Relaxed structures from a DFT study of CF3 adsorbed on amorphous SiO2 with 4.1 OH per nm²

They can include metastable forms and reference structures, such as a clean host or a free molecule. Learned potentials proposed many of the starting structures, and made any amorphous part.

A slab (CF3H12O60Si29, net moment 1 μB), relaxed in r2SCAN+rVV10 with the first 34 atoms held:
105
Lattice="12.0481 0 0 -0.1842 12.0409 0 0 0 28" pbc="T T F"
H 6.495 8.504 5
H 1.397 2.37 5.221
H 5.891 4.253 5.189
H 11.44 11.547 5.236
O 0.269 11.591 5.618
O 0.771 2.226 5.933
O 8.161 3.645 6.092
H 10.633 4.226 6.212
Si 6.606 3.958 6.436
Si 6.571 8.685 6.449
Si 0.771 0.764 6.654
O 7.192 10.182 6.744
H 2.94 4.14 6.884
Si 9.444 3.98 7.027
O 5.941 2.668 7.147
O 7.549 7.546 7.092
O 5.076 8.57 7.086
O 2.237 0.405 7.21
O 6.488 5.182 7.481
O 9.145 0.083 7.704
O 11.695 0.874 7.784
O 9.067 5.368 7.81
O 3.884 10.753 7.875
O 9.703 2.679 7.951
Si 7.654 6.183 7.968
Si 7.948 10.878 8
Si 3.326 0.06 8.346
Si 10.2 1.178 8.301
Si 4.285 9.267 8.312
O 8.806 9.659 8.647
O 2.967 8.441 8.835
O 6.863 11.426 9.101
O 5.329 9.28 9.562
O 2.308 11.819 9.685
Si 3.017 4.295 8.329
O 3.015 5.892 8.452
O 4.471 1.165 8.66
Si 5.367 2.515 8.671
O 4.386 3.748 8.989
O 1.808 3.596 9.155
O 7.32 6.417 9.536
Si 2.853 7.018 9.566
O 6.528 2.622 9.814
O 10.355 1.097 9.902
Si 9.195 9.47 10.215
O 1.41 6.776 10.274
O 10.681 9.991 10.502
O 11.729 3.286 10.55
O 4.135 7.03 10.569
Si 1.298 3.308 10.667
O 8.999 7.957 10.714
Si 7.106 11.489 10.705
O 9.043 3.18 10.775
Si 10.454 2.366 10.913
Si 4.961 8.399 10.91
O 7.968 0.859 11.036
Si 7.611 2.432 11.011
Si 7.654 7.078 10.966
Si 2.01 0.277 11.142
O 8.178 10.359 11.104
O 1.936 1.909 11.212
O 0.337 11.771 11.376
O 6.406 7.992 11.492
O 1.701 4.565 11.65
Si 1.187 6.116 11.742
O 5.864 11.32 11.725
O 3.966 9.254 11.848
Si 11.427 10.565 11.815
O 7.948 6.044 12.166
F 4.901 4.867 12.296
O 11.723 6.131 12.349
O 2.768 11.622 12.268
O 10.73 1.83 12.402
O 0.223 9.302 12.367
O 7.144 2.752 12.528
O 1.972 7.17 12.711
O 10.37 11.216 12.885
F 4.133 2.948 12.981
Si 3.372 10.275 12.956
C 4.566 4.141 13.346
Si 1.177 8.447 13.367
Si 5.956 11.269 13.377
Si 10.316 0.698 13.471
H 8.011 10.388 13.467
Si 8.245 6.443 13.726
O 8.761 0.937 13.821
Si 11.205 6.593 13.838
O 9.711 7.169 13.761
O 7.136 10.248 13.85
Si 7.393 1.842 13.881
O 2.281 9.498 13.881
O 4.575 10.67 13.938
O 6.24 0.716 13.954
F 3.666 4.766 14.086
H 7.02 8.31 14.134
O 7.113 7.374 14.37
O 0.16 7.744 14.425
O 8.358 5.086 14.617
O 11.281 0.951 14.746
O 11.121 5.304 14.836
H 11.865 4.706 14.938
H 9.263 4.906 14.919
H 7.541 3.689 15.074
O 7.298 2.75 15.188
H 11.215 0.373 15.507

A slab (CF3H12O60Si29, net moment 1 μB), relaxed in r2SCAN+rVV10 with the first 34 atoms held:
105
Lattice="12.0481 0 0 -0.1842 12.0409 0 0 0 28" pbc="T T F"
H 6.495 8.504 5
H 1.397 2.37 5.221
H 5.891 4.253 5.189
H 11.44 11.547 5.236
O 0.269 11.591 5.618
O 0.771 2.226 5.933
O 8.161 3.645 6.092
H 10.633 4.226 6.212
Si 6.606 3.958 6.436
Si 6.571 8.685 6.449
Si 0.771 0.764 6.654
O 7.192 10.182 6.744
H 2.94 4.14 6.884
Si 9.444 3.98 7.027
O 5.941 2.668 7.147
O 7.549 7.546 7.092
O 5.076 8.57 7.086
O 2.237 0.405 7.21
O 6.488 5.182 7.481
O 9.145 0.083 7.704
O 11.695 0.874 7.784
O 9.067 5.368 7.81
O 3.884 10.753 7.875
O 9.703 2.679 7.951
Si 7.654 6.183 7.968
Si 7.948 10.878 8
Si 3.326 0.06 8.346
Si 10.2 1.178 8.301
Si 4.285 9.267 8.312
O 8.806 9.659 8.647
O 2.967 8.441 8.835
O 6.863 11.426 9.101
O 5.329 9.28 9.562
O 2.308 11.819 9.685
Si 3.02 4.298 8.327
O 3.026 5.894 8.452
O 4.471 1.164 8.66
Si 5.367 2.514 8.669
O 4.385 3.745 8.989
O 1.806 3.603 9.15
O 7.321 6.42 9.536
Si 2.856 7.018 9.568
O 6.529 2.621 9.81
O 10.352 1.098 9.902
Si 9.194 9.472 10.216
O 1.411 6.772 10.268
O 11.726 3.286 10.54
O 10.679 9.996 10.504
O 4.134 7.03 10.578
Si 1.293 3.313 10.66
O 8.998 7.96 10.715
Si 7.106 11.493 10.705
O 9.04 3.183 10.774
Si 10.451 2.37 10.91
Si 4.959 8.404 10.912
O 7.967 0.862 11.036
Si 7.608 2.435 11.012
Si 7.653 7.082 10.967
Si 2.006 0.279 11.139
O 8.176 10.361 11.104
O 1.938 1.913 11.203
O 0.333 11.777 11.374
O 6.405 7.998 11.492
O 1.692 4.564 11.649
Si 1.183 6.116 11.738
O 5.861 11.327 11.724
O 3.962 9.263 11.844
Si 11.422 10.571 11.817
O 7.94 6.05 12.17
O 11.717 6.135 12.337
O 2.759 11.631 12.274
O 10.732 1.838 12.4
O 0.218 9.309 12.372
O 7.131 2.759 12.523
O 1.966 7.173 12.705
O 10.365 11.227 12.885
Si 3.366 10.279 12.957
Si 1.171 8.446 13.367
Si 5.951 11.279 13.377
Si 10.309 0.709 13.469
H 8.008 10.403 13.472
Si 8.242 6.454 13.73
O 8.755 0.949 13.815
F 3.332 2.6 13.828
Si 11.202 6.585 13.832
O 9.712 7.172 13.759
Si 7.385 1.856 13.879
O 2.278 9.497 13.88
O 7.133 10.261 13.851
O 4.57 10.679 13.937
O 6.232 0.728 13.951
H 7.03 8.33 14.136
C 2.16 2.245 14.306
O 7.119 7.395 14.373
O 0.157 7.736 14.422
O 8.355 5.099 14.624
O 11.279 0.965 14.74
F 1.495 3.312 14.758
H 11.837 4.645 14.845
O 11.12 5.284 14.813
H 9.265 4.915 14.913
H 7.538 3.701 15.076
F 2.277 1.335 15.247
O 7.303 2.759 15.188
H 11.21 0.401 15.512

A slab (CF3H12O60Si29, net moment 1 μB), relaxed in r2SCAN+rVV10 with the first 34 atoms held:
105
Lattice="12.0481 0 0 -0.1842 12.0409 0 0 0 28" pbc="T T F"
H 6.495 8.504 5
H 1.397 2.37 5.221
H 5.891 4.253 5.189
H 11.44 11.547 5.236
O 0.269 11.591 5.618
O 0.771 2.226 5.933
O 8.161 3.645 6.092
H 10.633 4.226 6.212
Si 6.606 3.958 6.436
Si 6.571 8.685 6.449
Si 0.771 0.764 6.654
O 7.192 10.182 6.744
H 2.94 4.14 6.884
Si 9.444 3.98 7.027
O 5.941 2.668 7.147
O 7.549 7.546 7.092
O 5.076 8.57 7.086
O 2.237 0.405 7.21
O 6.488 5.182 7.481
O 9.145 0.083 7.704
O 11.695 0.874 7.784
O 9.067 5.368 7.81
O 3.884 10.753 7.875
O 9.703 2.679 7.951
Si 7.654 6.183 7.968
Si 7.948 10.878 8
Si 3.326 0.06 8.346
Si 10.2 1.178 8.301
Si 4.285 9.267 8.312
O 8.806 9.659 8.647
O 2.967 8.441 8.835
O 6.863 11.426 9.101
O 5.329 9.28 9.562
O 2.308 11.819 9.685
Si 3.019 4.294 8.327
O 3.027 5.891 8.447
O 4.472 1.163 8.66
Si 5.367 2.513 8.669
O 4.385 3.744 8.99
O 1.806 3.597 9.15
O 7.323 6.419 9.537
Si 2.857 7.016 9.562
O 6.532 2.622 9.806
O 10.354 1.099 9.903
Si 9.195 9.473 10.216
O 1.408 6.771 10.256
O 10.679 10 10.505
O 11.73 3.283 10.551
O 4.135 7.025 10.573
Si 1.299 3.309 10.663
O 9.001 7.96 10.716
Si 7.105 11.492 10.705
O 9.042 3.182 10.779
Si 10.453 2.368 10.915
Si 4.96 8.399 10.91
O 7.965 0.862 11.036
Si 7.608 2.435 11.01
Si 7.657 7.081 10.967
Si 2.009 0.278 11.142
O 8.175 10.36 11.104
O 1.944 1.912 11.211
O 0.334 11.778 11.379
O 6.406 7.993 11.491
O 1.706 4.569 11.64
Si 1.186 6.119 11.727
O 5.86 11.324 11.723
O 3.965 9.255 11.845
Si 11.418 10.576 11.82
O 7.947 6.049 12.17
O 11.723 6.127 12.331
O 2.765 11.621 12.269
O 10.728 1.837 12.408
O 0.207 9.312 12.382
O 7.12 2.761 12.517
O 1.966 7.183 12.687
O 10.355 11.231 12.882
Si 3.368 10.272 12.955
Si 1.169 8.446 13.365
Si 5.948 11.277 13.376
Si 10.294 0.709 13.474
H 8.006 10.403 13.461
F 3.447 2.919 13.697
Si 8.251 6.446 13.731
O 8.737 0.952 13.81
Si 11.211 6.572 13.828
O 9.722 7.162 13.763
O 6.216 0.728 13.947
Si 7.368 1.857 13.873
O 2.277 9.494 13.879
O 7.135 10.266 13.852
O 4.571 10.669 13.937
H 7.034 8.32 14.136
F 1.372 3.179 14.324
O 7.128 7.386 14.376
O 0.166 7.722 14.42
C 2.643 3.526 14.535
F 2.775 4.838 14.484
O 8.362 5.09 14.623
O 11.243 0.955 14.762
H 11.818 4.586 14.755
O 11.138 5.265 14.801
H 9.272 4.902 14.908
H 7.531 3.7 15.072
O 7.276 2.762 15.181
H 11.104 0.43 15.552

A slab (CF3H12O60Si29, net moment 1 μB), relaxed in r2SCAN+rVV10 with the first 34 atoms held:
105
Lattice="12.0481 0 0 -0.1842 12.0409 0 0 0 28" pbc="T T F"
H 6.495 8.504 5
H 1.397 2.37 5.221
H 5.891 4.253 5.189
H 11.44 11.547 5.236
O 0.269 11.591 5.618
O 0.771 2.226 5.933
O 8.161 3.645 6.092
H 10.633 4.226 6.212
Si 6.606 3.958 6.436
Si 6.571 8.685 6.449
Si 0.771 0.764 6.654
O 7.192 10.182 6.744
H 2.94 4.14 6.884
Si 9.444 3.98 7.027
O 5.941 2.668 7.147
O 7.549 7.546 7.092
O 5.076 8.57 7.086
O 2.237 0.405 7.21
O 6.488 5.182 7.481
O 9.145 0.083 7.704
O 11.695 0.874 7.784
O 9.067 5.368 7.81
O 3.884 10.753 7.875
O 9.703 2.679 7.951
Si 7.654 6.183 7.968
Si 7.948 10.878 8
Si 3.326 0.06 8.346
Si 10.2 1.178 8.301
Si 4.285 9.267 8.312
O 8.806 9.659 8.647
O 2.967 8.441 8.835
O 6.863 11.426 9.101
O 5.329 9.28 9.562
O 2.308 11.819 9.685
Si 2.961 4.281 8.342
O 2.972 5.878 8.479
Si 5.338 2.524 8.64
O 4.47 1.16 8.657
O 4.334 3.728 8.991
O 1.751 3.567 9.172
O 7.353 6.434 9.543
Si 2.867 7.019 9.59
O 6.572 2.675 9.669
O 10.305 1.077 9.908
Si 9.3 9.511 10.184
O 10.876 9.813 10.332
O 1.477 6.754 10.377
O 4.176 7.038 10.563
O 11.711 3.179 10.684
Si 1.282 3.25 10.701
O 9.007 8.03 10.733
Si 7.2 11.548 10.709
O 9.032 3.217 10.784
Si 7.546 2.557 10.944
Si 4.986 8.413 10.906
Si 10.38 2.307 10.966
Si 7.694 7.118 10.958
O 8.431 10.562 11.045
O 7.857 0.985 11.118
Si 2.021 0.233 11.159
O 1.933 1.857 11.238
O 0.36 11.67 11.419
O 6.43 8.009 11.499
Si 11.723 10.233 11.638
O 1.734 4.485 11.674
O 5.997 11.243 11.747
Si 1.288 6.043 11.83
O 4.051 9.256 11.898
O 0.768 9.101 11.987
O 7.994 6.113 12.187
O 6.855 3.109 12.287
O 2.828 11.622 12.265
O 11.824 6.109 12.428
O 10.478 1.698 12.458
O 2.16 6.993 12.84
F 10.718 10.342 12.849
Si 3.495 10.324 12.983
Si 1.429 8.388 13.306
Si 6.064 11.498 13.386
H 6.515 7.866 13.625
O 6.197 1.022 13.739
Si 8.351 6.635 13.695
O 9.825 7.287 13.718
Si 6.948 2.447 13.78
Si 11.316 6.696 13.881
O 2.447 9.485 13.907
O 4.7 10.808 13.928
Si 10.048 1.809 13.999
O 7.39 10.882 14.046
O 8.52 2.215 14.147
O 7.322 7.816 14.146
H 7.561 9.932 14.072
O 0.245 7.931 14.308
O 11.015 2.904 14.743
O 8.279 5.356 14.702
O 10.276 0.373 14.773
H 11.297 4.61 14.793
O 6.242 3.381 14.874
O 11.302 5.558 15.022
H 6.738 4.19 15.062
C 11.257 11.882 15.12
H 9.074 5.207 15.23
H 11.587 2.537 15.427
F 11.128 10.677 15.637
F 0.098 0.622 15.993

A slab (CF3H12O60Si29, net moment 1 μB), relaxed in r2SCAN+rVV10 with the first 34 atoms held:
105
Lattice="12.0481 0 0 -0.1842 12.0409 0 0 0 28" pbc="T T F"
H 6.5 8.5 5
H 1.4 2.37 5.22
H 5.89 4.25 5.19
H 11.44 11.55 5.24
O 0.27 11.59 5.62
O 0.77 2.23 5.93
O 8.16 3.64 6.09
H 10.63 4.23 6.21
Si 6.61 3.96 6.44
Si 6.57 8.68 6.45
Si 0.77 0.76 6.65
O 7.19 10.18 6.74
H 2.94 4.14 6.88
Si 9.44 3.98 7.03
O 7.55 7.55 7.09
O 5.08 8.57 7.09
O 2.24 0.4 7.21
O 5.94 2.67 7.15
O 6.49 5.18 7.48
O 9.14 0.08 7.7
O 11.7 0.87 7.78
O 9.07 5.37 7.81
O 3.88 10.75 7.88
O 9.7 2.68 7.95
Si 7.65 6.18 7.97
Si 7.95 10.88 8
Si 10.2 1.18 8.3
Si 4.28 9.27 8.31
Si 3.33 0.06 8.35
O 8.81 9.66 8.65
O 2.97 8.44 8.84
O 6.86 11.43 9.1
O 5.33 9.28 9.56
O 2.31 11.82 9.68
Si 3.017 4.293 8.325
O 3.018 5.891 8.447
O 4.477 1.162 8.664
Si 5.368 2.515 8.672
O 4.384 3.746 8.988
O 1.809 3.595 9.155
O 7.321 6.416 9.538
Si 2.858 7.014 9.565
O 6.531 2.626 9.812
O 10.355 1.097 9.9
Si 9.197 9.473 10.217
O 1.413 6.772 10.268
O 10.682 9.998 10.504
O 11.733 3.279 10.55
O 4.142 7.022 10.566
Si 1.302 3.307 10.668
O 9.002 7.96 10.716
Si 7.105 11.491 10.703
O 9.044 3.18 10.778
Si 10.455 2.365 10.914
Si 4.963 8.396 10.906
O 7.965 0.861 11.036
Si 7.61 2.434 11.013
Si 7.657 7.081 10.967
Si 2.016 0.277 11.14
O 8.178 10.362 11.104
O 1.949 1.91 11.214
O 0.343 11.772 11.38
O 6.408 7.995 11.491
O 1.7 4.565 11.649
Si 1.188 6.115 11.737
O 5.863 11.319 11.725
O 3.965 9.246 11.847
Si 11.427 10.57 11.817
O 7.949 6.049 12.169
O 11.726 6.131 12.348
O 2.779 11.62 12.261
O 10.73 1.829 12.403
O 0.215 9.301 12.37
O 7.132 2.756 12.524
O 1.972 7.176 12.7
O 10.369 11.221 12.887
Si 3.376 10.271 12.952
F 4.734 5.766 13.212
Si 1.177 8.45 13.365
Si 5.956 11.269 13.377
Si 10.307 0.701 13.473
H 8.013 10.392 13.463
Si 8.255 6.446 13.728
O 8.751 0.941 13.813
Si 11.214 6.591 13.84
O 9.721 7.169 13.761
O 7.14 10.253 13.85
O 6.231 0.719 13.95
Si 7.382 1.848 13.876
O 2.277 9.506 13.876
O 4.579 10.663 13.937
H 7.033 8.319 14.141
O 7.131 7.384 14.38
O 0.171 7.74 14.427
C 4.332 5.962 14.453
O 8.363 5.09 14.622
F 3.233 5.261 14.709
F 4.142 7.241 14.706
O 11.264 0.956 14.754
O 11.13 5.302 14.837
H 9.267 4.907 14.925
H 11.881 4.715 14.95
H 7.54 3.692 15.07
O 7.296 2.753 15.185
H 11.177 0.393 15.524
